Relaxed structures: amorphous Ti74Nb20Bi6 oxide

A learned potential made each cell by melting and quenching, and DFT then relaxed it at 0 K.

A cell of the glass, with its volume free (Bi2Nb6O66Ti24), relaxed in r2SCAN+rVV10:
98
Lattice="10.6394 0 0 0 10.6394 0 0 0 10.6394" pbc="T T T"
O 10.416 0.514 0.232
O 7.598 2.685 0.187
O 2.77 9.508 0.311
Ti 1.828 7.666 0.366
O 0.889 5.989 0.593
O 6.155 8.594 0.652
Ti 6.114 1.718 1.021
Ti 9.667 9.765 1.101
Ti 3.55 3.333 1.215
O 0.157 8.332 1.223
O 3.028 1.496 1.302
O 1.597 3.519 1.42
Nb 8.864 3.352 1.532
O 5.257 0.183 1.559
O 7.935 10.256 1.726
Ti 3.287 10.499 1.806
O 2.396 7.365 2.117
O 5.23 2.965 2.188
O 10.023 4.693 2.159
O 3.796 4.975 2.183
Ti 0.069 6.547 2.319
O 8.903 6.928 2.423
Ti 6.256 9.365 2.4
O 7.539 4.604 2.456
O 7.479 2.069 2.575
O 9.943 2.228 2.622
O 1.876 10.245 2.945
O 6.381 7.623 3.006
Ti 0.804 3.476 3.097
O 9.913 10.17 3.096
O 4.409 9.419 3.226
Ti 3.009 6.038 3.297
Ti 8.466 0.629 3.414
O 1.245 5.357 3.406
Ti 7.55 6.408 3.51
Ti 6.36 3.594 3.58
O 2.364 2.619 3.685
O 0.254 7.724 3.921
O 6.972 10.344 3.955
Ti 0.795 9.601 4.195
O 6.04 5.194 4.371
O 5.143 2.235 4.639
O 4.073 7.014 4.594
O 9.195 5.55 4.819
O 3.236 4.782 4.891
Ti 4.018 8.826 4.883
O 7.604 3.153 4.987
O 0.142 3.292 4.978
O 8.009 7.633 5.075
Nb 3.439 2.908 5.198
O 8.916 1.035 5.298
O 2.255 9.016 5.256
O 0.802 0.366 5.56
Nb 9.182 3.872 5.608
Ti 10.124 7.171 5.587
O 3.98 0.016 5.834
Bi 6.062 0.655 5.943
O 10.124 9.029 5.946
Ti 4.655 5.584 6.019
O 5.622 8.705 5.994
O 0.924 6.671 6.444
O 2.541 2.052 6.565
Nb 9.7 0.07 6.709
O 4.569 3.889 6.676
Nb 7.189 8.032 6.709
Ti 2.306 10.599 6.759
O 6.487 6.094 6.874
O 3.636 6.405 7.23
O 8.005 9.746 7.243
O 8.994 4.344 7.419
O 9.078 7.064 7.357
O 2.449 8.917 7.674
O 5.86 1.757 7.842
O 0.408 0.366 8.03
Ti 1.998 6.806 7.997
O 8.868 1.619 8.248
Nb 7.694 5.449 8.335
O 3.146 0.447 8.505
Bi 3.716 2.645 8.58
O 1.368 5.255 8.691
O 7.199 7.586 8.732
O 5.229 9.311 8.777
O 6.766 4.027 8.893
Ti 7.21 2.039 9.006
Ti 3.489 9.36 9.148
Ti 9.437 7.569 9.183
O 0.569 7.777 9.218
O 1.385 2.565 9.254
Ti 10.514 1.658 9.448
O 3.029 7.408 9.649
O 8.855 5.943 9.798
Ti 6.783 9.226 9.81
O 6.87 0.492 9.995
O 8.786 9.031 10.154
O 3.112 4.195 10.287
Ti 1.191 4.299 10.266
O 4.94 2.411 10.474
O 10.032 3.306 10.508

A cell of the glass, with its volume free (Bi2Nb6O66Ti24), relaxed in r2SCAN+rVV10:
98
Lattice="10.5748 0 0 0 10.5748 0 0 0 10.5748" pbc="T T T"
Ti 2.927 7.028 0.243
O 4.344 10.167 0.289
O 4.799 7.616 0.405
O 1.376 6.004 0.541
Nb 4.922 1.825 0.781
Ti 7.087 4.433 0.898
O 7.486 8.506 1.064
Ti 5.747 9.148 1.144
O 8.806 4.513 1.201
O 9.668 7.276 1.161
O 9.627 10.083 1.248
O 1.586 0.239 1.312
O 4.991 3.6 1.389
O 6.273 0.566 1.573
Ti 10.198 1.214 1.596
O 0.702 3.009 1.867
Ti 0.696 6.904 2.135
O 2.506 7.6 2.067
O 3.855 1.352 2.335
O 8.644 1.883 2.284
Ti 9.005 8.772 2.279
O 6.617 4.882 2.667
O 2.881 4.402 2.772
O 5.289 8.819 2.833
Ti 2.301 0.706 3.037
Ti 4.683 4.579 3.149
Ti 7.297 1.071 3.158
O 0.384 5.527 3.196
Ti 1.273 3.833 3.31
O 4.509 6.344 3.278
O 0.094 8.349 3.323
O 0.283 0.886 3.369
O 8.018 9.835 3.429
Ti 3.639 7.913 3.589
O 7.85 7.461 3.669
O 2.642 9.708 3.806
O 6.426 2.418 3.99
Bi 8.222 5.377 4.04
O 2.215 2.276 4.248
Nb 6.635 8.751 4.567
O 10.353 3.323 4.68
O 6.168 10.552 4.667
O 4.523 4.034 4.92
O 2.372 7.397 4.855
Ti 10.099 1.429 5.033
Ti 1.014 8.744 5.031
O 8.366 1.271 5.062
O 4.826 8.193 5.238
O 6.674 5.583 5.465
O 0.634 10.538 5.628
Ti 6.29 1.618 5.731
Ti 3.296 2.804 5.656
O 4.489 1.479 5.827
O 1.853 4.278 6.09
O 10.453 7.917 6.15
O 7.368 8.697 6.299
O 9.535 5.458 6.387
Ti 0.073 3.899 6.47
Ti 5.598 4.792 6.615
Ti 3.601 7.791 6.611
O 2.331 9.18 6.622
O 3.893 5.944 6.689
O 10.396 2.103 6.933
O 2.294 1.867 7.046
O 6.511 3.08 6.973
Ti 1.619 0.178 7.286
O 6.717 0.563 7.318
O 4.015 3.64 7.444
O 9.429 10.378 7.468
Nb 10.307 6.684 7.674
O 1.675 6.869 7.764
Nb 7.831 9.619 7.928
Nb 2.579 5.056 7.953
O 0.551 4.785 8.121
O 6.068 5.654 8.137
O 4.606 8.126 8.05
O 3.247 0.218 8.484
O 8.678 2.851 8.542
Ti 3.424 2.183 8.636
O 9.24 8.127 8.6
Ti 9.677 1.279 8.74
Ti 7.008 2.128 8.716
O 0.867 0.213 8.986
O 2.338 3.636 9.198
Ti 5.482 6.985 9.211
O 6.919 8.323 9.216
O 5.15 1.902 9.266
O 8.012 0.543 9.37
O 9.433 5.939 9.388
O 3.667 5.97 9.422
O 2.244 8.497 10.068
Ti 8.385 7.258 10.195
Nb 2.519 10.374 10.251
O 10.229 1.877 10.402
O 3.097 1.773 10.506
O 6.889 2.825 10.524
Bi 0.002 4.195 10.482
O 6.96 6.049 10.483

A cell of the glass, with its volume free (BiNb7O67Ti24), relaxed in r2SCAN+rVV10:
99
Lattice="10.735 0 0 0 10.735 0 0 0 10.735" pbc="T T T"
O 5.367 4.079 0.163
O 8.029 6.077 0.295
Ti 5.295 2.107 0.419
O 10.614 6.349 0.406
Ti 7.178 7.881 0.505
O 8.987 8.388 0.462
O 4.463 0.42 0.579
O 2.511 9.679 0.679
O 10.577 4.029 0.91
O 1.234 1.382 1.086
Nb 6.932 4.682 1.128
Ti 1.406 5.307 1.177
Ti 4.482 9.429 1.339
O 3.377 5.06 1.42
O 6.298 9.2 1.436
O 6.131 6.528 1.622
O 9.301 1.799 1.707
O 6.668 2.497 1.695
Ti 10.18 7.48 1.844
Ti 0.195 2.599 2.061
O 10.602 9.279 2.157
O 1.204 6.826 2.46
O 3.862 2.301 2.597
O 8.011 4.457 2.638
O 1.579 3.995 2.69
O 4.088 7.995 2.739
Nb 8.076 2.335 3.018
Ti 3.449 4.052 2.985
O 5.427 4.528 3.001
O 4.197 10.534 3.04
O 9.291 6.639 3.131
Ti 5.292 6.473 3.272
O 9.874 3.285 3.602
Nb 0.588 10.148 3.603
O 0.671 1.314 3.72
O 8.191 0.654 3.822
O 2.159 9.195 3.823
O 3.547 5.869 3.892
Ti 2.268 7.254 3.938
Nb 4.319 1.333 4.255
O 6.153 2.055 4.332
O 5.967 8.058 4.258
Ti 8.813 5.243 4.416
Ti 4.406 9.142 4.371
O 6.723 5.811 4.626
O 4.023 3.331 4.886
O 7.93 3.542 4.932
Ti 6.097 3.949 4.896
O 10.317 9.47 4.926
O 5.447 10.494 5.159
O 1.251 6.876 5.376
Ti 7.33 0.303 5.472
O 3.009 0.812 5.461
Bi 10.575 2.518 5.534
O 3.51 8.036 5.505
O 10.197 4.832 5.646
Ti 7.095 7.59 5.722
O 8.706 6.644 5.817
O 7.821 9.322 5.962
O 9.154 0.857 6.133
O 3.641 5.524 6.451
O 5.773 3.96 6.662
Ti 9.952 10.046 6.734
O 1.968 3.005 6.831
Ti 2.627 6.878 6.798
O 0.804 0.208 6.908
O 6.856 1.268 6.937
Ti 3.985 3.733 6.861
Ti 10.307 6.348 6.931
O 6.04 7.331 7.084
O 10.461 8.147 7.235
Ti 2.367 1 7.484
O 4.177 1.814 7.548
O 1.24 5.731 7.689
Ti 5.654 0.855 8.158
O 3.254 7.896 8.23
O 5.388 9.817 8.154
O 9.153 9.867 8.476
Nb 1.387 3.835 8.571
O 3.47 4.216 8.586
O 9.43 6.396 8.67
Ti 5.322 8.038 8.67
O 10.282 3.954 8.793
O 2.773 10.578 8.905
O 1.561 1.923 9.048
Nb 9.67 8.294 9.283
O 4.974 6.272 9.501
O 7.06 8.134 9.493
O 6.207 1.619 9.72
O 0.661 8.624 9.709
Ti 2.573 8.372 9.988
Ti 3.865 5.138 10.217
O 1.835 4.464 10.282
Ti 9.465 4.905 10.258
O 4.49 8.571 10.41
Nb 2.562 0.852 10.612
O 3.537 2.459 10.578
O 8.124 3.777 10.589
O 2.52 6.74 10.662

A cell of the glass, with its volume free (Bi3Nb7O68Ti23), relaxed in r2SCAN+rVV10:
101
Lattice="10.9429 0 0 0 10.9429 0 0 0 10.9429" pbc="T T T"
O 7.07 9.771 0.069
Ti 10.461 10.85 0.089
Ti 8.512 6.581 0.244
O 2.347 2.618 0.355
O 8.198 2.664 0.413
O 7.02 5.522 0.392
Nb 2.44 9.593 0.581
O 5.061 1.168 0.656
O 4.476 9.462 0.728
O 8.941 8.371 0.76
O 0.077 1.758 0.866
O 4.43 3.66 1.016
O 0.445 9.446 1.13
O 9.079 0.193 1.245
O 1.935 5.069 1.231
Nb 5.401 5.194 1.278
Ti 3.801 1.999 1.665
Ti 9.3 2.077 1.726
Ti 1.11 3.394 1.694
O 2.61 8.114 1.77
O 2.722 0.189 1.87
Ti 7.678 9.518 1.885
O 9.258 6.478 2.123
O 6.479 8.11 2.139
Ti 10.188 8.249 2.136
O 10.244 3.744 2.164
O 4.315 6.469 2.219
Ti 4.686 8.339 2.336
O 6.586 10.772 2.613
O 2.172 2.498 2.843
O 6.161 4.562 2.818
Ti 2.183 6.374 2.757
O 0.537 7.103 2.9
O 9.097 9.198 3.145
O 4.778 1.946 3.229
O 8.317 1.882 3.257
Ti 10.12 5.389 3.311
Ti 1.751 0.606 3.546
O 10.914 1 3.583
O 1.121 4.749 3.57
Ti 6.603 1.124 3.843
O 8.527 4.724 3.845
O 4.345 8.962 3.984
O 1.82 9.861 4.147
O 2.903 6.804 4.362
Nb 6.872 4.612 4.663
Ti 9.56 1.186 4.88
O 2.621 1.37 5.044
O 6.322 2.871 4.961
O 5.601 5.969 5.007
O 5.34 0.496 5.15
O 10.212 6.17 5.062
O 7.837 0.44 5.189
Ti 4.331 2.066 5.209
O 3.636 3.939 5.191
Bi 1.467 3.581 5.433
Nb 2.919 8.848 5.357
O 9.764 2.883 5.463
Ti 3.954 5.819 5.806
O 1.228 8.14 5.99
O 10.286 0.419 6.333
O 7.791 4.771 6.417
O 1.992 5.51 6.393
Nb 0.371 6.566 6.477
O 3.869 7.561 6.636
O 3.127 10.058 6.775
Ti 9.076 3.713 7.003
Bi 6.682 0.347 7.065
O 4.798 2.239 7.062
O 10.796 4.511 7.263
O 4.66 5.278 7.483
O 8.113 2.106 7.609
O 8.363 9.921 7.724
Ti 10.107 10.733 8.047
O 10.467 6.879 8.083
O 0.678 9.802 8.089
O 1.792 1.38 8.227
Ti 4.718 3.63 8.219
Ti 2.319 10.577 8.405
Bi 4.386 7.549 8.835
O 8.984 4.05 8.949
O 5.952 9.242 8.857
O 3.194 3.502 9.091
Ti 10.844 5.28 9.129
O 4.031 0.107 9.27
O 10.313 1.189 9.394
O 6.167 3.596 9.391
O 1.687 5.899 9.365
Ti 7.848 9.061 9.391
O 6.861 0.915 9.476
Nb 7.766 2.709 9.523
O 7.9 7.316 9.541
O 2.739 8.848 9.728
Ti 1.164 1.993 9.848
O 9.61 9.805 9.813
O 0.609 3.715 9.939
O 1.51 0.053 10.4
Ti 2.664 4.771 10.376
Nb 5.484 10.803 10.367
O 4.181 5.822 10.493
O 10.018 5.853 10.64

A cell of the glass, with its volume free (Bi2Nb6O66Ti24), relaxed in r2SCAN+rVV10:
98
Lattice="10.5717 0 0 0 10.5717 0 0 0 10.5717" pbc="T T T"
O 8.129 0.318 0.076
O 8.713 8.011 0.148
Ti 8.822 4.357 0.189
O 6.93 4.886 0.496
Ti 7.396 9.319 0.511
O 10.555 3.867 0.649
O 3.497 9.317 0.698
O 5.508 1.884 0.822
O 0.621 6.789 0.801
Ti 1.665 10.418 0.783
O 4.764 6.721 0.879
Ti 1.191 5.137 1.14
O 0.244 1.049 1.203
O 2.978 1.118 1.281
Ti 10.227 8.197 1.274
Ti 4.652 0.223 1.369
O 8.18 2.66 1.484
Ti 9.075 0.974 1.577
O 2.916 4.767 1.565
O 6.096 9.393 1.97
O 8.88 9.593 1.981
O 1.285 9.168 2.147
O 8.544 5.117 2.26
Ti 7.08 3.878 2.386
O 5.284 4.325 2.442
Ti 4.215 5.941 2.424
Bi 3.504 2.829 2.886
O 4.879 1.015 3.118
O 0.742 5.32 3.09
O 2.707 7.058 3.211
O 9.841 7.579 3.163
O 8.867 0.818 3.538
O 5.376 6.91 3.643
O 3.847 9.404 3.599
Nb 5.789 8.676 3.701
Ti 9.454 5.659 3.754
Ti 2.098 8.768 3.837
O 7.097 2.979 3.955
Ti 9.326 9.246 3.953
O 7.562 8.642 4.08
O 2.375 1.251 4.245
O 3.553 4.93 4.156
O 9.607 3.743 4.294
O 0.511 9.975 4.344
Ti 1.853 5.927 4.591
Ti 8.546 2.174 4.71
Ti 4.121 0.571 4.883
O 7.951 5.814 4.862
O 4.334 2.526 5.173
O 1.379 7.692 5.191
O 5.751 9.988 5.181
O 1.762 3.93 5.378
Ti 1.177 0.683 5.523
O 10.357 1.87 5.638
O 0.023 5.771 5.552
O 9.432 8.656 5.696
O 2.873 9.983 5.77
Ti 0.09 3.815 5.904
Nb 3.941 4.21 5.952
O 7.996 1.016 6.151
O 5.64 4.814 6.297
O 3.017 6.026 6.314
O 8.276 3.619 6.533
Ti 7.486 5.288 6.523
Ti 10.391 7.521 6.661
Nb 6.552 0.018 6.891
O 4.656 0.639 6.884
O 2.051 1.607 7.08
O 8.857 6.453 7.223
O 1.017 9.817 7.172
O 3.057 4.026 7.715
O 7.023 9.117 7.705
Nb 2.952 10.548 7.74
O 10.495 3.483 7.755
Ti 8.695 2.341 7.942
O 1.248 7.135 7.962
O 6.783 1.513 8.279
Nb 2.628 5.984 8.267
O 9.596 8.458 8.31
O 6.831 5.908 8.389
O 9.747 0.96 8.494
O 3.84 9.112 8.556
Ti 0.033 9.959 8.717
Ti 8.259 7.175 8.943
Bi 1.616 2.826 8.96
O 3.901 1.495 9.065
O 4.163 6.687 9.074
O 1.779 0.198 9.382
O 8.275 3.204 9.414
O 5.147 3.999 9.414
Nb 5.492 2.194 9.561
O 1.834 5.004 9.704
O 9.141 5.781 9.743
Ti 5.793 5.721 9.932
O 6.499 7.765 9.991
Ti 4.634 8.455 10.087
O 5.649 10.102 10.3
O 0.31 9.313 10.487

A cell of the glass, with its volume free (Bi2Nb6O66Ti24), relaxed in r2SCAN+rVV10:
98
Lattice="10.5199 0 0 0 10.5199 0 0 0 10.5199" pbc="T T T"
O 5.327 7.642 0.048
O 2.931 1.012 0.176
Bi 4.984 5.579 0.41
O 10.287 1.423 0.6
O 10.428 8.966 0.576
O 5.201 10.4 0.733
Ti 10.514 3.206 0.823
O 0.367 5.703 0.838
Ti 6.402 8.878 0.806
O 2.967 6.135 0.897
Ti 9.686 7.273 0.866
O 6.989 3.782 0.966
O 7.877 7.545 1.289
O 8.062 10.272 1.342
O 2.691 9.027 1.487
Ti 3.436 0.482 1.874
O 9.398 3.911 2.235
O 1.375 3.714 2.321
Ti 3.038 7.277 2.441
O 4.042 2.175 2.505
O 4.665 6.12 2.626
O 6.219 8.581 2.632
O 7.055 1.778 2.672
O 9.582 6.69 2.684
Ti 7.614 3.664 2.794
O 1.951 0.889 2.971
Ti 0.238 5.254 3.004
Ti 8.107 0.267 3.16
O 7.115 5.469 3.151
Ti 7.739 7.312 3.205
O 1.692 6.545 3.333
O 4.497 10.45 3.311
O 9.722 0.972 3.434
Ti 2.51 2.917 3.486
O 8.531 9.022 3.706
Ti 5.48 1.55 3.804
O 5.843 3.486 3.875
O 3.718 8.161 3.879
O 3.477 4.234 4.146
O 0.589 9.087 4.132
Nb 5.24 5.25 4.246
Ti 5.342 9.084 4.295
O 6.619 0.094 4.449
Nb 0.763 0.37 4.42
O 8.3 3.202 4.601
O 0.104 4.734 4.647
O 6.236 7.336 4.655
O 1.341 2.443 4.978
O 8.71 6.927 4.968
O 4.564 1.632 5.414
Ti 9.431 8.646 5.403
Bi 2.097 7.607 5.609
O 9.738 0.1 5.843
O 6.765 5.052 5.833
O 4.362 5.948 5.774
O 4.698 9.166 6.064
O 1.759 10.428 6.092
Ti 7.856 3.56 6.239
Ti 0.749 3.792 6.195
O 1.819 5.456 6.228
Ti 7.277 6.807 6.194
O 7.983 8.725 6.593
O 0.22 8.311 6.669
O 6.912 2.115 6.816
O 9.568 3.963 7.007
Ti 5.144 1.843 7.095
O 4.716 3.683 7.182
Nb 3.45 5.022 7.273
Ti 0.373 10.444 7.292
O 8.586 6.429 7.445
O 2.136 3.533 7.527
O 0.45 1.787 7.623
O 3.39 7.353 7.55
Nb 4.76 8.622 7.828
O 6.284 7.502 7.869
O 5.451 0.032 8.112
O 3.452 1.515 8.233
Ti 8.3 8.18 8.414
O 7.422 4.303 8.537
O 0.539 5.397 8.636
O 9.506 9.623 8.566
Ti 9.252 5.125 8.657
Ti 1.84 2.05 8.84
O 1.191 0.046 9.128
O 3.476 5.263 9.159
O 3.599 9.366 9.288
O 8.18 1.395 9.539
O 5.607 2.262 9.556
O 1.604 7.498 9.634
Ti 4.613 0.729 9.672
O 9.033 6.826 9.688
Ti 7.309 3.061 9.837
O 7.48 9.156 9.751
Ti 1.687 5.486 10.031
O 9.312 3.757 10.058
O 1.522 3.457 10.165
Nb 1.922 9.142 10.225
Nb 9.137 0.053 10.306
